Relaxed structures from a DFT study of interstitial Si at the C core of the basal 90° Shockley partial in SiC (P63mc)

They can include metastable forms and reference structures, such as a clean host or a free molecule. Learned potentials proposed many of the starting structures, and made any amorphous part.

The defect in the perfect supercell (C448Si449, charge +1, net moment 1 μB), relaxed in r2SCAN:
897
Lattice="18.6574 -20.1532 -1.5388 18.6574 20.1532 1.5388 0 0 12.3107" pbc="T T T"
Si 17.77 -17.603 0
C 17.769 -15.719 -0.004
Si 15.991 -15.097 -0.003
Si 21.331 -15.098 0
C 15.992 -13.214 -0.003
C 21.326 -13.215 0
Si 14.214 -12.587 -0.002
Si 19.548 -12.584 -0.001
Si 24.878 -12.593 0.001
C 14.214 -10.695 -0.002
C 19.546 -10.693 -0.001
C 24.876 -10.699 0.002
Si 10.66 -10.075 -0.001
Si 15.991 -10.07 -0.001
Si 21.323 -10.071 0.001
Si 26.652 -10.079 0.004
C 10.66 -8.187 -0.001
C 15.991 -8.184 -0.001
C 21.322 -8.184 0.002
C 26.652 -8.19 0.006
Si 7.107 -7.558 -0.001
Si 12.437 -7.555 -0.001
Si 17.768 -7.553 0
Si 23.099 -7.555 0.003
Si 28.427 -7.563 0.009
C 7.105 -5.663 -0.002
C 12.437 -5.661 -0.001
C 17.768 -5.66 0.001
C 23.099 -5.661 0.004
C 28.429 -5.666 0.01
Si 31.968 -5.057 0.017
Si 5.33 -5.039 -0.003
Si 10.661 -5.039 -0.001
Si 15.991 -5.037 0
Si 21.322 -5.037 0.003
Si 26.65 -5.041 0.007
C 10.661 -3.151 -0.002
C 15.992 -3.15 0
C 26.654 -3.152 0.006
C 31.985 -3.158 0.018
C 5.326 -3.149 -0.005
C 21.323 -3.15 0.003
Si 3.552 -2.514 -0.014
Si 8.886 -2.52 -0.003
Si 14.216 -2.52 0
Si 19.546 -2.52 0.002
Si 24.875 -2.52 0.004
Si 30.199 -2.521 0.012
C 3.559 -0.617 -0.008
C 8.885 -0.625 -0.003
C 14.216 -0.627 0
C 19.547 -0.626 0.002
C 24.878 -0.626 0.003
C 30.21 -0.626 0.004
Si 15.993 -0.004 0.001
Si 21.324 -0.003 0.002
Si 26.653 -0.001 0.003
Si 31.981 0.006 0.005
Si 18.656 -20.145 1.534
C 18.657 -18.258 1.53
Si 20.438 -17.624 1.533
C 15.104 -15.731 1.533
C 20.435 -15.731 1.534
Si 18.66 -15.101 1.536
C 13.326 -13.222 1.536
C 18.659 -13.216 1.537
C 23.989 -13.223 1.539
Si 16.881 -12.584 1.536
Si 22.214 -12.587 1.539
C 11.549 -10.699 1.538
C 16.881 -10.693 1.537
C 22.212 -10.695 1.54
Si 13.326 -10.072 1.538
Si 18.658 -10.069 1.538
Si 23.988 -10.074 1.541
C 7.995 -8.189 1.538
C 13.326 -8.185 1.538
C 18.657 -8.183 1.539
C 23.987 -8.187 1.542
C 29.313 -8.196 1.548
Si 9.772 -7.557 1.538
Si 15.103 -7.554 1.538
Si 20.434 -7.553 1.54
Si 25.763 -7.558 1.545
C 9.771 -5.662 1.537
C 15.103 -5.661 1.539
C 20.434 -5.66 1.541
C 25.764 -5.663 1.546
Si 7.996 -5.039 1.536
Si 13.326 -5.038 1.538
Si 18.657 -5.037 1.54
Si 23.986 -5.038 1.544
C 7.995 -3.15 1.535
C 13.327 -3.151 1.538
C 23.988 -3.15 1.543
C 29.315 -3.154 1.55
C 18.658 -3.15 1.54
Si 6.22 -2.518 1.532
Si 11.551 -2.52 1.537
Si 16.881 -2.52 1.54
Si 22.211 -2.519 1.542
Si 27.537 -2.521 1.546
C 0.887 -0.605 1.526
C 6.222 -0.623 1.534
C 11.55 -0.626 1.537
C 16.881 -0.626 1.54
C 22.213 -0.626 1.541
C 27.543 -0.626 1.542
C 32.882 -0.641 1.535
Si 2.68 0.012 1.532
Si 8 0 1.536
Si 13.328 -0.004 1.539
Si 18.658 -0.004 1.54
Si 23.988 -0.002 1.541
Si 29.317 0 1.543
Si 34.647 0.006 1.538
C 2.671 1.9 1.532
C 7.998 1.888 1.537
C 13.327 1.884 1.54
C 18.659 1.884 1.541
C 23.99 1.886 1.54
C 29.32 1.888 1.538
C 34.652 1.897 1.53
Si 4.452 2.527 1.536
Si 9.776 2.517 1.539
Si 15.104 2.513 1.541
Si 20.435 2.514 1.541
Si 25.765 2.518 1.54
Si 31.093 2.524 1.537
C 4.446 4.421 1.537
C 9.773 4.411 1.54
C 15.103 4.407 1.542
C 20.436 4.409 1.541
C 25.766 4.412 1.539
C 31.096 4.417 1.536
Si 7.998 5.037 1.54
Si 13.326 5.029 1.542
Si 18.658 5.028 1.542
Si 23.989 5.034 1.54
Si 29.317 5.041 1.538
C 7.996 6.926 1.541
C 13.325 6.917 1.543
C 18.658 6.917 1.543
C 23.989 6.923 1.54
C 29.319 6.928 1.538
Si 11.547 7.547 1.543
Si 16.88 7.542 1.544
Si 22.212 7.55 1.541
Si 27.541 7.558 1.539
C 11.544 9.441 1.545
C 16.879 9.438 1.548
C 22.212 9.446 1.542
C 27.541 9.452 1.539
Si 13.319 10.054 1.547
Si 18.659 10.054 1.545
Si 23.989 10.072 1.54
C 18.657 11.946 1.545
C 23.987 11.962 1.54
Si 20.439 12.575 1.541
C 20.437 14.477 1.537
Si 18.651 15.026 1.534
C 18.646 16.978 1.538
C 31.089 -5.675 1.558
Si 29.31 -5.045 1.552
Si 32.826 -2.536 1.578
C 13.316 11.943 1.551
Si 15.09 12.547 1.554
C 15.079 14.441 1.572
Si 16.749 16.664 1.766
Si 17.769 -17.624 3.071
C 17.769 -15.731 3.072
Si 15.992 -15.103 3.07
Si 21.326 -15.108 3.074
C 15.993 -13.218 3.073
C 21.324 -13.221 3.076
Si 14.215 -12.588 3.075
Si 19.548 -12.586 3.075
Si 24.878 -12.594 3.078
C 14.215 -10.696 3.076
C 19.547 -10.694 3.076
C 24.875 -10.7 3.08
Si 10.661 -10.075 3.076
Si 15.992 -10.07 3.076
Si 21.323 -10.071 3.078
Si 26.651 -10.079 3.082
C 10.66 -8.187 3.076
C 15.991 -8.184 3.077
C 21.322 -8.184 3.079
C 26.65 -8.19 3.084
Si 7.107 -7.558 3.076
Si 12.437 -7.555 3.076
Si 17.768 -7.553 3.078
Si 23.099 -7.555 3.081
Si 28.425 -7.563 3.088
C 7.105 -5.663 3.075
C 12.437 -5.662 3.077
C 17.768 -5.66 3.079
C 23.099 -5.661 3.082
C 28.426 -5.667 3.09
Si 31.955 -5.059 3.111
Si 5.33 -5.04 3.074
Si 10.661 -5.039 3.076
Si 15.991 -5.037 3.078
Si 21.322 -5.037 3.08
Si 26.649 -5.041 3.086
C 10.662 -3.151 3.075
C 15.992 -3.15 3.078
C 26.652 -3.152 3.085
C 31.956 -3.165 3.111
C 5.326 -3.15 3.069
C 21.323 -3.15 3.08
Si 3.553 -2.517 3.067
Si 8.887 -2.52 3.073
Si 14.216 -2.52 3.077
Si 19.546 -2.52 3.079
Si 24.874 -2.52 3.082
Si 30.188 -2.524 3.097
C 3.555 -0.622 3.068
C 8.886 -0.625 3.074
C 14.216 -0.627 3.078
C 19.547 -0.626 3.079
C 24.877 -0.626 3.08
C 30.209 -0.628 3.08
C 35.537 -0.64 3.061
Si 5.337 0.002 3.072
Si 10.664 -0.003 3.076
Si 15.993 -0.004 3.079
Si 21.323 -0.003 3.08
Si 26.652 -0.001 3.081
Si 31.984 -0.001 3.08
C 5.333 1.89 3.074
C 10.662 1.885 3.078
C 15.993 1.884 3.079
C 21.324 1.885 3.08
C 26.654 1.887 3.079
C 31.987 1.887 3.072
Si 7.112 2.52 3.076
Si 12.44 2.514 3.079
Si 17.77 2.513 3.08
Si 23.1 2.516 3.079
Si 28.429 2.52 3.077
Si 33.76 2.53 3.07
C 7.109 4.414 3.078
C 12.438 4.408 3.08
C 17.77 4.407 3.08
C 23.101 4.41 3.079
C 28.431 4.414 3.076
Si 5.335 5.042 3.077
Si 10.662 5.032 3.08
Si 15.992 5.027 3.081
Si 21.324 5.031 3.08
Si 26.653 5.037 3.078
Si 31.983 5.045 3.074
C 10.659 6.919 3.081
C 15.991 6.915 3.083
C 21.324 6.92 3.08
C 26.654 6.926 3.078
Si 14.213 7.542 3.083
Si 19.547 7.545 3.082
Si 8.883 7.554 3.08
Si 24.877 7.555 3.079
Si 30.206 7.561 3.076
C 8.881 9.449 3.082
C 14.21 9.436 3.087
C 19.547 9.44 3.084
C 24.876 9.45 3.079
Si 15.988 10.048 3.09
Si 10.656 10.066 3.084
Si 21.324 10.065 3.081
Si 26.653 10.075 3.077
C 15.983 11.939 3.1
C 21.322 11.957 3.081
Si 17.768 12.547 3.095
Si 12.43 12.578 3.092
Si 23.1 12.592 3.078
C 17.758 14.442 3.11
C 23.094 14.491 3.075
Si 21.319 15.111 3.077
C 21.306 17.006 3.062
Si 19.539 17.65 3.085
Si 15.928 14.947 3.192
C 15.878 16.877 3.274
C 18.658 -18.259 4.608
Si 20.438 -17.626 4.61
C 15.102 -15.727 4.605
C 20.435 -15.733 4.612
Si 18.66 -15.103 4.61
C 13.326 -13.221 4.613
C 18.659 -13.218 4.612
C 23.989 -13.224 4.616
Si 16.882 -12.584 4.611
Si 22.213 -12.589 4.615
C 11.549 -10.698 4.615
C 16.881 -10.693 4.614
C 22.211 -10.696 4.616
Si 13.325 -10.072 4.614
Si 18.658 -10.069 4.615
Si 23.988 -10.075 4.618
C 7.995 -8.189 4.615
C 13.325 -8.185 4.615
C 18.657 -8.183 4.616
C 23.987 -8.187 4.62
C 29.311 -8.196 4.627
Si 9.773 -7.557 4.615
Si 15.103 -7.554 4.616
Si 20.434 -7.553 4.618
Si 25.762 -7.558 4.623
C 9.772 -5.663 4.614
C 15.103 -5.661 4.616
C 20.434 -5.66 4.619
C 25.763 -5.663 4.625
C 31.078 -5.675 4.644
Si 7.997 -5.04 4.613
Si 13.326 -5.038 4.616
Si 18.657 -5.037 4.618
Si 23.986 -5.038 4.622
Si 29.306 -5.044 4.634
C 7.997 -3.151 4.61
C 13.327 -3.151 4.616
C 23.988 -3.15 4.621
C 29.308 -3.154 4.634
C 18.658 -3.15 4.618
Si 6.223 -2.519 4.608
Si 11.551 -2.52 4.614
Si 16.881 -2.52 4.617
Si 22.211 -2.519 4.62
Si 27.534 -2.52 4.627
Si 32.862 -2.527 4.637
C 0.889 -0.623 4.603
C 6.221 -0.624 4.609
C 11.551 -0.626 4.615
C 16.881 -0.626 4.617
C 22.212 -0.626 4.619
C 27.542 -0.626 4.62
C 32.872 -0.629 4.617
Si 2.669 0.005 4.608
Si 8 -0.001 4.612
Si 13.328 -0.004 4.616
Si 18.658 -0.004 4.618
Si 23.988 -0.002 4.619
Si 29.316 0 4.619
Si 34.645 0.002 4.606
C 2.666 1.892 4.609
C 7.998 1.887 4.614
C 13.328 1.884 4.617
C 18.659 1.884 4.619
C 23.989 1.886 4.618
C 29.319 1.888 4.615
C 34.65 1.891 4.604
Si 4.446 2.523 4.612
Si 9.775 2.516 4.616
Si 15.104 2.512 4.618
Si 20.435 2.514 4.619
Si 25.765 2.518 4.617
Si 31.093 2.522 4.612
C 4.443 4.417 4.614
C 9.773 4.41 4.618
C 15.104 4.407 4.62
C 20.436 4.408 4.619
C 25.766 4.412 4.617
C 31.095 4.416 4.612
Si 7.998 5.037 4.617
Si 13.326 5.028 4.62
Si 18.658 5.028 4.62
Si 23.989 5.034 4.617
Si 29.317 5.04 4.614
C 7.996 6.925 4.619
C 13.325 6.917 4.622
C 18.659 6.916 4.621
C 23.989 6.923 4.617
C 29.319 6.928 4.615
Si 11.546 7.546 4.621
Si 16.881 7.541 4.623
Si 22.212 7.551 4.619
Si 27.541 7.558 4.616
C 11.542 9.439 4.623
C 16.881 9.435 4.627
C 22.212 9.447 4.619
C 27.541 9.452 4.616
Si 13.316 10.051 4.627
Si 18.659 10.053 4.626
Si 23.989 10.072 4.617
C 13.309 11.936 4.633
C 18.659 11.942 4.629
C 23.987 11.963 4.616
Si 20.435 12.583 4.62
C 20.431 14.484 4.616
Si 18.658 15.097 4.629
C 18.647 16.996 4.608
Si 15.082 12.534 4.659
C 15.055 14.411 4.704
Si 16.873 17.618 4.669
Si 17.768 -17.613 6.14
C 17.769 -15.724 6.148
Si 15.991 -15.095 6.142
Si 21.327 -15.105 6.15
C 15.993 -13.213 6.149
C 5.338 -3.151 6.145
Si 3.568 -2.518 6.14
C 3.559 -0.622 6.143
C 35.539 -0.623 6.141
Si 0.003 0.005 6.142
Si 5.337 0.002 6.148
C 31.983 1.892 6.149
Si 33.756 2.536 6.138
Si 31.982 5.047 6.149
C 21.322 17.003 6.144
Si 19.548 17.634 6.144
C 21.324 -13.219 6.152
Si 14.213 -12.586 6.152
Si 19.548 -12.584 6.151
Si 24.878 -12.593 6.155
C 14.214 -10.694 6.153
C 19.546 -10.693 6.153
C 24.876 -10.699 6.157
Si 10.66 -10.074 6.154
Si 15.991 -10.07 6.153
Si 21.323 -10.071 6.155
Si 26.651 -10.079 6.16
C 10.66 -8.187 6.154
C 15.991 -8.184 6.154
C 21.322 -8.184 6.157
C 26.65 -8.19 6.162
Si 7.109 -7.559 6.154
Si 12.437 -7.555 6.154
Si 17.768 -7.553 6.155
Si 23.098 -7.555 6.159
Si 28.424 -7.562 6.166
C 7.109 -5.664 6.152
C 12.437 -5.662 6.154
C 17.768 -5.66 6.156
C 23.099 -5.661 6.16
C 28.424 -5.666 6.171
Si 5.335 -5.041 6.151
Si 10.661 -5.039 6.154
Si 15.991 -5.037 6.155
Si 21.322 -5.037 6.158
Si 26.648 -5.04 6.165
Si 31.977 -5.047 6.176
C 10.661 -3.151 6.153
C 15.992 -3.15 6.156
C 26.651 -3.151 6.165
C 31.981 -3.155 6.176
C 21.323 -3.15 6.158
Si 8.886 -2.52 6.151
Si 14.215 -2.52 6.155
Si 19.546 -2.52 6.157
Si 24.874 -2.519 6.161
Si 30.203 -2.521 6.168
C 8.886 -0.626 6.151
C 14.216 -0.627 6.155
C 19.547 -0.626 6.157
C 24.878 -0.625 6.159
C 30.206 -0.626 6.158
Si 10.664 -0.003 6.153
Si 15.993 -0.004 6.156
Si 21.324 -0.003 6.158
Si 26.652 -0.001 6.158
Si 31.978 0.003 6.152
C 5.333 1.89 6.15
C 10.662 1.885 6.155
C 15.993 1.883 6.157
C 21.324 1.885 6.157
C 26.654 1.887 6.156
Si 7.111 2.52 6.153
Si 12.44 2.514 6.156
Si 17.77 2.513 6.157
Si 23.101 2.516 6.157
Si 28.429 2.52 6.154
C 7.109 4.414 6.155
C 12.438 4.408 6.158
C 17.77 4.407 6.158
C 23.102 4.41 6.157
C 28.431 4.414 6.154
Si 5.334 5.041 6.153
Si 10.662 5.032 6.158
Si 15.992 5.027 6.159
Si 21.324 5.031 6.157
Si 26.653 5.037 6.155
C 10.66 6.92 6.16
C 15.992 6.915 6.162
C 21.325 6.919 6.158
C 26.654 6.926 6.155
Si 14.214 7.543 6.162
Si 19.548 7.544 6.16
Si 8.884 7.554 6.158
Si 24.877 7.555 6.156
Si 30.206 7.562 6.154
C 8.881 9.449 6.16
C 14.213 9.438 6.165
C 19.548 9.439 6.162
C 24.877 9.45 6.155
Si 15.993 10.049 6.171
Si 10.656 10.067 6.162
Si 21.324 10.067 6.159
Si 26.653 10.075 6.154
C 15.993 11.935 6.18
C 21.323 11.958 6.157
Si 12.427 12.581 6.173
Si 17.767 12.575 6.165
Si 23.101 12.592 6.155
C 17.762 14.476 6.162
C 23.099 14.489 6.152
Si 15.983 15.093 6.194
Si 21.325 15.111 6.153
C 15.982 16.988 6.19
Si 18.675 -20.119 7.66
C 18.663 -18.24 7.681
Si 20.446 -17.614 7.685
C 15.099 -15.708 7.679
C 20.438 -15.724 7.69
Si 18.662 -15.094 7.684
C 13.323 -13.216 7.691
C 18.659 -13.212 7.689
C 23.989 -13.222 7.693
Si 16.881 -12.583 7.689
Si 22.214 -12.586 7.691
C 11.548 -10.696 7.693
C 16.88 -10.692 7.692
C 22.211 -10.694 7.693
Si 13.325 -10.072 7.692
Si 18.658 -10.069 7.692
Si 23.988 -10.074 7.696
C 7.995 -8.189 7.693
C 13.325 -8.185 7.693
C 18.657 -8.183 7.694
C 23.987 -8.187 7.698
C 29.316 -8.193 7.704
Si 9.773 -7.557 7.693
Si 15.103 -7.554 7.693
Si 20.434 -7.553 7.696
Si 25.762 -7.558 7.701
C 9.772 -5.663 7.693
C 15.103 -5.66 7.694
C 20.434 -5.66 7.697
C 25.762 -5.663 7.703
C 31.093 -5.667 7.714
Si 7.997 -5.04 7.691
Si 13.326 -5.038 7.694
Si 18.657 -5.037 7.696
Si 23.985 -5.038 7.7
Si 29.315 -5.043 7.708
C 7.998 -3.151 7.69
C 13.326 -3.151 7.694
C 23.988 -3.15 7.699
C 29.321 -3.152 7.708
C 18.658 -3.15 7.696
Si 6.225 -2.519 7.686
Si 11.55 -2.52 7.692
Si 16.881 -2.52 7.695
Si 22.21 -2.519 7.698
Si 27.54 -2.52 7.703
Si 32.88 -2.517 7.706
C 0.898 -0.627 7.674
C 6.223 -0.624 7.686
C 11.55 -0.626 7.693
C 16.881 -0.626 7.695
C 22.213 -0.626 7.697
C 27.543 -0.625 7.698
C 32.872 -0.619 7.691
Si 2.675 0.006 7.681
Si 8.001 -0.001 7.689
Si 13.328 -0.004 7.694
Si 18.658 -0.004 7.696
Si 23.988 -0.002 7.697
Si 29.316 0.001 7.695
Si 34.636 0.032 7.657
C 2.669 1.894 7.687
C 7.998 1.887 7.691
C 13.327 1.884 7.695
C 18.659 1.884 7.696
C 23.99 1.886 7.696
C 29.319 1.889 7.693
C 34.644 1.916 7.675
Si 4.449 2.525 7.689
Si 9.776 2.517 7.694
Si 15.104 2.512 7.696
Si 20.436 2.514 7.696
Si 25.765 2.518 7.695
Si 31.091 2.527 7.687
C 4.444 4.419 7.692
C 9.774 4.411 7.696
C 15.103 4.407 7.698
C 20.436 4.408 7.696
C 25.767 4.412 7.694
C 31.095 4.42 7.689
Si 7.998 5.037 7.694
Si 13.326 5.029 7.698
Si 18.659 5.027 7.697
Si 23.989 5.034 7.695
Si 29.316 5.042 7.692
C 7.996 6.926 7.696
C 13.325 6.918 7.7
C 18.659 6.915 7.698
C 23.989 6.923 7.695
C 29.318 6.929 7.693
Si 11.549 7.55 7.699
Si 16.882 7.541 7.701
Si 22.213 7.55 7.696
Si 27.541 7.558 7.694
C 11.547 9.445 7.701
C 16.883 9.435 7.706
C 22.213 9.446 7.696
C 27.541 9.453 7.694
Si 13.324 10.063 7.703
Si 18.659 10.059 7.7
Si 23.989 10.072 7.694
C 13.323 11.954 7.708
C 18.659 11.951 7.699
C 23.989 11.962 7.693
Si 15.099 12.577 7.713
Si 20.436 12.587 7.696
C 15.097 14.475 7.724
C 20.434 14.486 7.692
Si 18.658 15.106 7.693
C 18.658 16.999 7.671
Si 16.882 17.631 7.705
Si 17.778 -17.588 9.214
C 17.772 -15.709 9.224
Si 15.99 -15.094 9.225
Si 21.333 -15.095 9.226
C 15.991 -13.212 9.229
C 21.326 -13.213 9.229
Si 14.213 -12.585 9.23
Si 19.548 -12.583 9.23
Si 24.878 -12.593 9.233
C 14.214 -10.694 9.231
C 19.546 -10.692 9.232
C 24.876 -10.699 9.235
Si 10.66 -10.074 9.232
Si 15.991 -10.069 9.231
Si 21.323 -10.071 9.233
Si 26.652 -10.078 9.237
C 10.66 -8.187 9.232
C 15.991 -8.183 9.232
C 21.322 -8.184 9.235
C 26.652 -8.19 9.239
Si 7.108 -7.559 9.232
Si 12.437 -7.555 9.232
Si 17.768 -7.553 9.233
Si 23.098 -7.555 9.236
Si 28.427 -7.562 9.242
C 7.108 -5.664 9.231
C 12.437 -5.662 9.232
C 17.768 -5.66 9.234
C 23.099 -5.661 9.238
C 28.428 -5.666 9.245
Si 5.334 -5.041 9.229
Si 10.661 -5.039 9.232
Si 15.991 -5.037 9.233
Si 21.322 -5.037 9.236
Si 26.65 -5.04 9.241
C 5.336 -3.151 9.226
C 10.661 -3.151 9.231
C 15.992 -3.15 9.233
C 26.654 -3.151 9.241
C 21.323 -3.15 9.236
Si 3.566 -2.517 9.218
Si 8.886 -2.52 9.23
Si 14.215 -2.52 9.233
Si 19.546 -2.52 9.235
Si 24.875 -2.52 9.238
Si 30.209 -2.519 9.244
C 3.563 -0.62 9.22
C 8.885 -0.625 9.23
C 14.216 -0.627 9.233
C 19.547 -0.626 9.235
C 24.878 -0.625 9.236
C 30.21 -0.624 9.236
C 35.53 -0.581 9.194
Si 5.342 0.003 9.224
Si 10.663 -0.003 9.231
Si 15.993 -0.004 9.234
Si 21.323 -0.003 9.235
Si 26.653 -0.001 9.236
Si 31.978 0.01 9.224
C 5.336 1.892 9.227
C 10.662 1.885 9.233
C 15.993 1.883 9.235
C 21.324 1.885 9.235
C 26.655 1.887 9.235
C 31.984 1.898 9.226
Si 7.114 2.521 9.229
Si 12.439 2.514 9.234
Si 17.77 2.513 9.235
Si 23.101 2.516 9.235
Si 28.43 2.521 9.233
Si 33.747 2.567 9.202
C 7.11 4.415 9.232
C 12.438 4.408 9.236
C 17.769 4.407 9.236
C 23.102 4.41 9.234
C 28.431 4.415 9.232
Si 5.336 5.045 9.229
Si 10.662 5.033 9.235
Si 15.992 5.027 9.237
Si 21.324 5.031 9.235
Si 26.653 5.038 9.233
Si 31.978 5.054 9.226
C 10.66 6.922 9.237
C 15.991 6.915 9.239
C 21.325 6.92 9.235
C 26.654 6.926 9.233
Si 14.214 7.545 9.238
Si 19.548 7.545 9.236
Si 8.884 7.555 9.235
Si 24.877 7.555 9.234
Si 30.204 7.564 9.231
C 14.214 9.441 9.241
C 19.549 9.439 9.236
C 24.877 9.45 9.233
C 8.883 9.45 9.237
Si 10.659 10.07 9.239
Si 15.991 10.057 9.242
Si 21.325 10.066 9.234
Si 26.653 10.075 9.233
C 15.991 11.947 9.246
C 21.325 11.956 9.232
Si 12.434 12.588 9.246
Si 17.768 12.575 9.235
Si 23.103 12.591 9.232
C 17.766 14.47 9.227
C 23.104 14.487 9.228
Si 15.996 15.105 9.247
Si 21.332 15.109 9.226
C 15.998 16.997 9.245
C 21.345 17.002 9.213
Si 19.576 17.623 9.186
Si 31.982 -5.045 9.251
C 31.999 -3.149 9.254
Si 34.604 0.134 10.709
C 34.639 1.972 10.741
Si 18.679 15.083 10.74
C 18.708 16.953 10.687
Si 16.953 17.648 10.732
Si 18.734 -20.017 10.777
C 18.687 -18.18 10.763
Si 20.467 -17.586 10.765
C 15.103 -15.72 10.768
C 20.447 -15.707 10.768
Si 18.663 -15.094 10.768
C 13.325 -13.219 10.769
C 18.659 -13.212 10.769
C 23.989 -13.221 10.772
Si 16.881 -12.583 10.769
Si 22.214 -12.586 10.771
C 11.549 -10.698 10.771
C 16.88 -10.692 10.77
C 22.211 -10.694 10.772
Si 13.325 -10.072 10.771
Si 18.657 -10.069 10.771
Si 23.988 -10.074 10.774
C 7.995 -8.189 10.771
C 13.325 -8.185 10.771
C 18.657 -8.183 10.772
C 23.987 -8.187 10.775
C 29.316 -8.194 10.781
Si 9.772 -7.557 10.771
Si 15.103 -7.553 10.771
Si 20.434 -7.553 10.773
Si 25.763 -7.558 10.778
C 9.772 -5.662 10.771
C 15.103 -5.66 10.772
C 20.434 -5.66 10.774
C 25.764 -5.663 10.779
C 31.093 -5.671 10.786
Si 7.996 -5.039 10.77
Si 13.326 -5.038 10.771
Si 18.657 -5.037 10.773
Si 23.986 -5.038 10.777
Si 29.314 -5.043 10.782
C 7.996 -3.151 10.769
C 13.326 -3.151 10.771
C 23.988 -3.15 10.776
C 29.322 -3.153 10.782
C 18.658 -3.15 10.773
Si 6.222 -2.519 10.767
Si 11.55 -2.52 10.77
Si 16.881 -2.52 10.773
Si 22.211 -2.519 10.775
Si 27.54 -2.52 10.778
Si 32.862 -2.505 10.795
C 0.923 -0.583 10.757
C 6.221 -0.623 10.766
C 11.55 -0.626 10.771
C 16.881 -0.626 10.773
C 22.213 -0.626 10.774
C 27.545 -0.625 10.775
C 32.88 -0.607 10.773
Si 2.704 0.031 10.759
Si 8 0 10.768
Si 13.328 -0.004 10.772
Si 18.658 -0.004 10.774
Si 23.988 -0.002 10.775
Si 29.318 0.001 10.775
C 2.682 1.915 10.765
C 7.998 1.888 10.77
C 13.327 1.884 10.773
C 18.659 1.884 10.774
C 23.99 1.886 10.774
C 29.321 1.889 10.772
Si 4.458 2.535 10.766
Si 9.776 2.517 10.771
Si 15.104 2.513 10.774
Si 20.435 2.514 10.774
Si 25.765 2.518 10.773
Si 31.094 2.527 10.768
C 4.45 4.426 10.769
C 9.774 4.411 10.773
C 15.103 4.407 10.775
C 20.436 4.409 10.774
C 25.767 4.412 10.772
C 31.097 4.42 10.768
Si 7.998 5.038 10.772
Si 13.326 5.029 10.775
Si 18.658 5.028 10.774
Si 23.989 5.035 10.773
Si 29.317 5.041 10.77
C 7.996 6.926 10.773
C 13.325 6.918 10.776
C 18.658 6.917 10.775
C 23.989 6.923 10.773
C 29.318 6.929 10.771
Si 11.548 7.55 10.776
Si 16.881 7.543 10.777
Si 22.213 7.55 10.774
Si 27.541 7.558 10.772
C 11.547 9.446 10.778
C 16.881 9.438 10.78
C 22.212 9.446 10.774
C 27.541 9.453 10.772
Si 13.324 10.062 10.78
Si 18.66 10.055 10.774
Si 23.989 10.072 10.773
C 18.662 11.944 10.771
C 13.324 11.954 10.783
C 23.988 11.961 10.772
Si 15.099 12.571 10.78
Si 20.441 12.579 10.771
C 15.1 14.473 10.784
C 20.447 14.472 10.766
Si 19.559 17.645 12.221
C 35.564 -0.416 12.264
Si 5.34 0.004 12.306
Si 10.663 -0.003 12.309
C 5.335 1.893 12.307
C 10.662 1.885 12.31
C 15.993 1.884 12.312
C 21.324 1.885 12.313
C 26.655 1.887 12.312
C 31.987 1.893 12.309
Si 7.114 2.521 12.309
Si 12.439 2.514 12.312
Si 17.77 2.513 12.313
Si 23.1 2.516 12.312
Si 28.43 2.521 12.311
Si 33.755 2.549 12.309
C 7.11 4.416 12.311
C 12.438 4.408 12.313
C 17.77 4.407 12.313
C 23.101 4.411 12.312
C 28.431 4.414 12.309
Si 5.336 5.046 12.31
Si 10.662 5.032 12.312
Si 15.992 5.027 12.314
Si 21.324 5.031 12.313
Si 26.653 5.037 12.311
Si 31.981 5.05 12.308
C 10.66 6.921 12.314
C 15.991 6.916 12.316
C 21.324 6.92 12.313
C 26.654 6.926 12.311
Si 14.214 7.544 12.316
Si 19.547 7.545 12.314
Si 8.884 7.555 12.313
Si 24.877 7.555 12.312
Si 30.205 7.563 12.309
C 8.882 9.45 12.315
C 14.212 9.439 12.318
C 19.547 9.44 12.315
C 24.876 9.45 12.312
Si 10.658 10.069 12.317
Si 15.99 10.053 12.318
Si 21.325 10.063 12.313
Si 26.653 10.075 12.311
C 15.99 11.945 12.322
C 21.324 11.953 12.313
Si 12.433 12.583 12.321
Si 17.773 12.555 12.307
Si 23.102 12.59 12.31
C 17.784 14.449 12.287
C 23.099 14.487 12.308
Si 15.998 15.024 12.323
Si 21.326 15.108 12.302
C 15.992 16.977 12.331
C 21.328 16.999 12.296
Si 17.446 18.325 12.88
